Relaxed point defects in MoSeCl (P-1)

Each is one defect in a periodic cell, named by the atoms that it adds and removes. Nearby atoms may have rearranged, and its site needn't be the most stable one. Unless it was free, the lattice is the bulk crystal's, which may come from another functional.

One interstitial H atom (Cl16HMo16Se16, charge +1), loosely relaxed in HSE06:
49
Lattice="8.1682 -2.4855 -6.4117 1.7104 8.4666 6.3274 8.1484 -3.4901 6.4208" pbc="T T T"
Se 7.339 0.345 -1.851
Se 4.15 0.559 -1.679
Se 10.694 0.567 -1.713
Cl 12.218 -2.57 -1.375
Cl 8.994 3.401 -1.4
Cl 9.066 -2.45 -1.207
Mo 2.291 1.091 -0.052
Mo 7.185 -1.258 0.032
Mo 13.736 -1.213 0.002
Mo 10.872 -1.105 0.024
Mo 8.851 1.131 -0.039
Mo 5.937 1.238 -0.011
Mo 10.5 4.771 -0.037
Mo 4.295 -1.116 0.069
H 7.388 0.438 0.669
Cl 13.85 -3.517 1.197
Cl 4.072 2.452 1.198
Cl 10.634 2.453 1.171
Cl 10.707 -3.422 1.362
Cl 7.491 2.648 1.365
Se 5.773 5.407 1.62
Se 2.429 -0.592 1.691
Se 9.058 -0.629 1.687
Se 12.364 -0.337 1.83
Se 9.123 5.667 1.788
Se 5.743 -0.382 1.885
Se 5.727 2.809 4.503
Se 12.281 2.808 4.487
Se 8.953 -3.17 4.557
Se 9.08 3.07 4.674
Se 15.626 3.066 4.652
Cl 10.603 -0.089 5.028
Cl 7.358 5.899 4.98
Cl 4.225 6.003 5.143
Cl 7.452 0.025 5.172
Cl 13.988 0.012 5.181
Mo 7.212 3.581 6.306
Mo 13.769 3.584 6.288
Mo 4.348 3.688 6.335
Mo 10.901 3.691 6.313
Mo 7.567 -2.283 6.375
Mo 12.106 1.279 6.402
Mo 9.24 1.385 6.413
Mo 15.785 1.396 6.412
Cl 9.006 4.94 7.542
Cl 5.854 5.044 7.71
Cl 9.077 -0.927 7.754
Se 7.386 1.9 8.05
Se 10.72 2.159 8.224

One interstitial H atom (Cl16HMo16Se16, atomic moments summing to 1 μB), loosely relaxed in HSE06:
49
Lattice="8.1682 -2.4855 -6.4117 1.7104 8.4666 6.3274 8.1484 -3.4901 6.4208" pbc="T T T"
Se 7.361 0.379 -1.846
Se 10.724 0.518 -1.741
Cl 12.228 -2.584 -1.372
Cl 9.006 3.394 -1.388
Cl 9.073 -2.463 -1.207
Mo 2.278 1.09 -0.066
Mo 5.803 1.198 -0.066
Mo 7.191 -1.223 0.036
Mo 13.746 -1.221 0.005
Mo 10.895 -1.114 0.048
Mo 8.981 1.094 -0.024
Mo 10.5 4.769 -0.025
Mo 4.251 -1.128 0.053
H 7.424 0.525 0.515
Cl 13.85 -3.518 1.208
Cl 4.04 2.491 1.24
Cl 10.671 2.483 1.21
Cl 10.712 -3.424 1.369
Cl 7.523 2.668 1.376
Se 5.775 5.407 1.633
Se 2.426 -0.579 1.695
Se 9.062 -0.633 1.704
Se 12.381 -0.329 1.839
Se 9.122 5.671 1.794
Se 5.722 -0.361 1.863
Se 5.744 2.802 4.507
Se 12.277 2.806 4.497
Se 8.93 -3.178 4.558
Se 12.237 -2.969 4.685
Se 15.622 3.046 4.66
Se 9.082 3.071 4.679
Cl 10.601 -0.089 5.034
Cl 7.363 5.897 4.985
Cl 4.199 5.977 5.12
Cl 7.455 0.02 5.172
Cl 13.963 0.005 5.189
Mo 7.221 3.586 6.314
Mo 13.769 3.58 6.295
Mo 4.351 3.68 6.326
Mo 10.897 3.698 6.32
Mo 7.557 -2.283 6.379
Mo 12.103 1.279 6.417
Mo 9.24 1.388 6.422
Mo 15.784 1.379 6.428
Cl 9.009 4.954 7.55
Cl 5.853 5.049 7.711
Cl 9.067 -0.921 7.752
Se 7.388 1.905 8.059
Se 10.716 2.167 8.234

One interstitial H atom (Cl16HMo16Se16, charge -1), loosely relaxed in HSE06:
49
Lattice="8.1682 -2.4855 -6.4117 1.7104 8.4666 6.3274 8.1484 -3.4901 6.4208" pbc="T T T"
Se 7.27 0.395 -1.892
Se 10.679 0.618 -1.721
Cl 8.956 3.402 -1.444
Cl 12.228 -2.543 -1.35
Cl 9.064 -2.349 -1.268
Mo 8.794 1.127 -0.097
Mo 7.147 -1.165 0
Mo 13.739 -1.186 0.03
Mo 10.85 -1.066 0.02
Mo 5.905 1.239 -0.041
Mo 10.463 4.707 -0.01
Mo 15.696 -4.847 0.116
Mo 4.27 -1.094 0.052
Mo 2.225 1.039 0.085
Cl 10.593 2.422 1.156
Cl 4.007 2.479 1.223
Cl 13.818 -3.512 1.283
Cl 10.68 -3.34 1.342
Cl 7.43 2.565 1.316
Se 8.972 -0.557 1.643
Se 5.735 5.411 1.614
Se 2.425 -0.724 1.72
Se 12.341 -0.301 1.837
Cl 0.835 2.018 1.798
Se 9.019 5.48 1.822
Se 5.767 -0.321 1.851
Se 5.714 2.801 4.498
Se 12.296 2.849 4.47
Se 9.06 3.244 4.537
Se 8.907 -3.142 4.659
Se 15.626 3.109 4.697
Se 12.204 -2.849 4.783
Cl 7.332 5.972 4.939
Cl 10.513 -0.035 5.117
Cl 4.202 6.01 5.124
Cl 13.915 0.035 5.165
Cl 7.483 0.008 5.367
Mo 7.211 3.652 6.244
Mo 10.893 3.818 6.226
Mo 13.763 3.624 6.305
Mo 4.335 3.709 6.328
Mo 12.064 1.351 6.4
Mo 15.724 1.352 6.384
Mo 9.249 1.613 6.39
H 9.455 0.353 7.429
Cl 8.989 5.04 7.494
Cl 5.861 5.058 7.696
Se 7.413 1.986 8.038
Se 10.719 2.346 8.184
